Relaxed surfaces of Cd2GeSiP4 (I-4)

Miller indices refer to the conventional cell with roughly a = 5.8 Å, c = 10.8 Å. A slab's termination, or an adsorbate's site, needn't be the most stable one. Unless it was free, the lattice is the bulk crystal's, which may come from another functional.

A (100) slab with H added as an adsorbate (6 Cd, 3 Ge, 1 H, 12 P and 3 Si atoms, net moment 1 μB), relaxed in RPBE with the first 14 atoms held:
25
Lattice="5.8256 0 0 0 10.8462 0 0 0 23.0363" pbc="T T F"
P 3.926 3.166 5.94
P 2.124 1.771 6.111
Si 5.783 2.631 7.438
Ge 3.314 10.832 7.404
Cd 3.208 5.036 7.52
Cd 5.316 8.925 7.55
P 1.113 4.169 8.716
P 1.789 9.436 8.736
P 4.539 1.382 8.852
P 4.32 6.892 8.958
Cd 2.913 2.826 10.268
Ge 0 5.576 10.268
Si 2.913 8.125 10.268
Cd 0 10.605 10.268
P 1.492 6.894 11.553
P 1.335 1.324 11.777
P 4.774 4.185 11.837
P 3.979 9.455 11.785
Cd 2.712 5.156 12.982
Cd 0.321 8.761 13.038
Si 0.221 2.741 13.13
Ge 2.427 10.674 13.294
P 3.738 1.912 14.08
P 1.986 3.333 14.624
H 4.118 1.63 15.43

A (100) slab with H added as an adsorbate (6 Cd, 3 Ge, 1 H, 12 P and 3 Si atoms, net moment 1 μB), relaxed in RPBE with the first 14 atoms held:
25
Lattice="5.8256 0 0 0 10.8462 0 0 0 23.0363" pbc="T T F"
P 3.926 3.166 5.94
P 2.124 1.771 6.111
Si 5.783 2.631 7.438
Ge 3.314 10.832 7.404
Cd 3.208 5.036 7.52
Cd 5.316 8.925 7.55
P 1.113 4.169 8.716
P 1.789 9.436 8.736
P 4.539 1.382 8.852
P 4.32 6.892 8.958
Cd 2.913 2.826 10.268
Ge 0 5.576 10.268
Si 2.913 8.125 10.268
Cd 0 10.605 10.268
P 1.366 1.363 11.642
P 1.53 6.835 11.573
P 4.689 4.183 11.806
P 3.93 9.486 11.834
Cd 0.334 8.77 12.885
Si 0.116 2.64 12.959
Cd 2.658 4.979 13.111
Ge 2.189 10.725 13.252
H 4.81 1.854 13.579
P 1.502 3.263 14.684
P 2.698 1.49 15.05

A (100) slab with H added as an adsorbate (6 Cd, 3 Ge, 1 H, 12 P and 3 Si atoms, net moment 0.7 μB), relaxed in RPBE with the first 14 atoms held:
25
Lattice="5.8256 0 0 0 10.8462 0 0 0 23.0363" pbc="T T F"
P 3.926 3.166 5.94
P 2.124 1.771 6.111
Si 5.783 2.631 7.438
Ge 3.314 10.832 7.404
Cd 3.208 5.036 7.52
Cd 5.316 8.925 7.55
P 1.113 4.169 8.716
P 1.789 9.436 8.736
P 4.539 1.382 8.852
P 4.32 6.892 8.958
Cd 2.913 2.826 10.268
Ge 0 5.576 10.268
Si 2.913 8.125 10.268
Cd 0 10.605 10.268
P 1.558 6.779 11.602
P 1.393 1.401 11.8
P 4.565 4.258 11.759
P 4.013 9.446 11.783
Si 0.005 2.78 12.912
Cd 0.457 8.791 12.919
Cd 2.275 4.635 13.137
Ge 2.561 10.764 13.297
P 4.434 1.642 14.35
P 3.331 3.329 15.136
H 2.251 2.566 15.69

A (100) slab with H added as an adsorbate (6 Cd, 3 Ge, 1 H, 12 P and 3 Si atoms, net moment 1 μB), relaxed in RPBE with the first 14 atoms held:
25
Lattice="5.8256 0 0 0 10.8462 0 0 0 23.0363" pbc="T T F"
P 3.926 3.166 5.94
P 2.124 1.771 6.111
Si 5.783 2.631 7.438
Ge 3.314 10.832 7.404
Cd 3.208 5.036 7.52
Cd 5.316 8.925 7.55
P 1.113 4.169 8.716
P 1.789 9.436 8.736
P 4.539 1.382 8.852
P 4.32 6.892 8.958
Cd 2.913 2.826 10.268
Ge 0 5.576 10.268
Si 2.913 8.125 10.268
Cd 0 10.605 10.268
P 1.463 6.907 11.577
P 1.316 1.35 11.724
P 4.75 4.17 11.807
P 4.094 9.414 11.773
Ge 2.835 0.202 13.067
Si 0.189 2.731 13.118
Cd 2.772 5.257 13.144
Cd 5.038 7.367 13.201
H 2.095 10.196 14.147
P 3.945 1.922 14.37
P 2.062 3.267 14.599

A (100) slab with H added as an adsorbate (6 Cd, 3 Ge, 1 H, 12 P and 3 Si atoms, net moment 1 μB), relaxed in RPBE with the first 14 atoms held:
25
Lattice="5.8256 0 0 0 10.8462 0 0 0 23.0363" pbc="T T F"
P 3.926 3.166 5.94
P 2.124 1.771 6.111
Si 5.783 2.631 7.438
Ge 3.314 10.832 7.404
Cd 3.208 5.036 7.52
Cd 5.316 8.925 7.55
P 1.113 4.169 8.716
P 1.789 9.436 8.736
P 4.539 1.382 8.852
P 4.32 6.892 8.958
Cd 2.913 2.826 10.268
Ge 0 5.576 10.268
Si 2.913 8.125 10.268
Cd 0 10.605 10.268
P 1.521 6.84 11.604
P 4.058 9.466 11.736
P 1.303 1.337 11.757
P 4.724 4.156 11.77
Cd 5.228 7.583 13.02
Si 0.21 2.788 13.095
Ge 2.815 0.215 13.157
Cd 2.969 5.334 13.316
H 4.253 6.666 14.27
P 3.96 1.991 14.353
P 2.072 3.293 14.606

A (100) slab (6 Cd, 3 Ge, 12 P and 3 Si atoms), relaxed in RPBE with the first 14 atoms held:
24
Lattice="5.8256 0 0 0 10.8462 0 0 0 23.0363" pbc="T T F"
P 3.926 3.166 5.94
P 2.124 1.771 6.111
Si 5.783 2.631 7.438
Ge 3.314 10.832 7.404
Cd 3.208 5.036 7.52
Cd 5.316 8.925 7.55
P 1.113 4.169 8.716
P 1.789 9.436 8.736
P 4.539 1.382 8.852
P 4.32 6.892 8.958
Cd 2.913 2.826 10.268
Ge 0 5.576 10.268
Si 2.913 8.125 10.268
Cd 0 10.605 10.268
P 1.501 6.897 11.578
P 1.288 1.38 11.688
P 4.708 4.17 11.819
P 4.044 9.433 11.8
Cd 2.607 5.034 13.007
Cd 0.517 8.933 12.994
Si 0.039 2.634 13.098
Ge 2.525 10.832 13.134
P 3.709 1.772 14.424
P 1.899 3.166 14.596
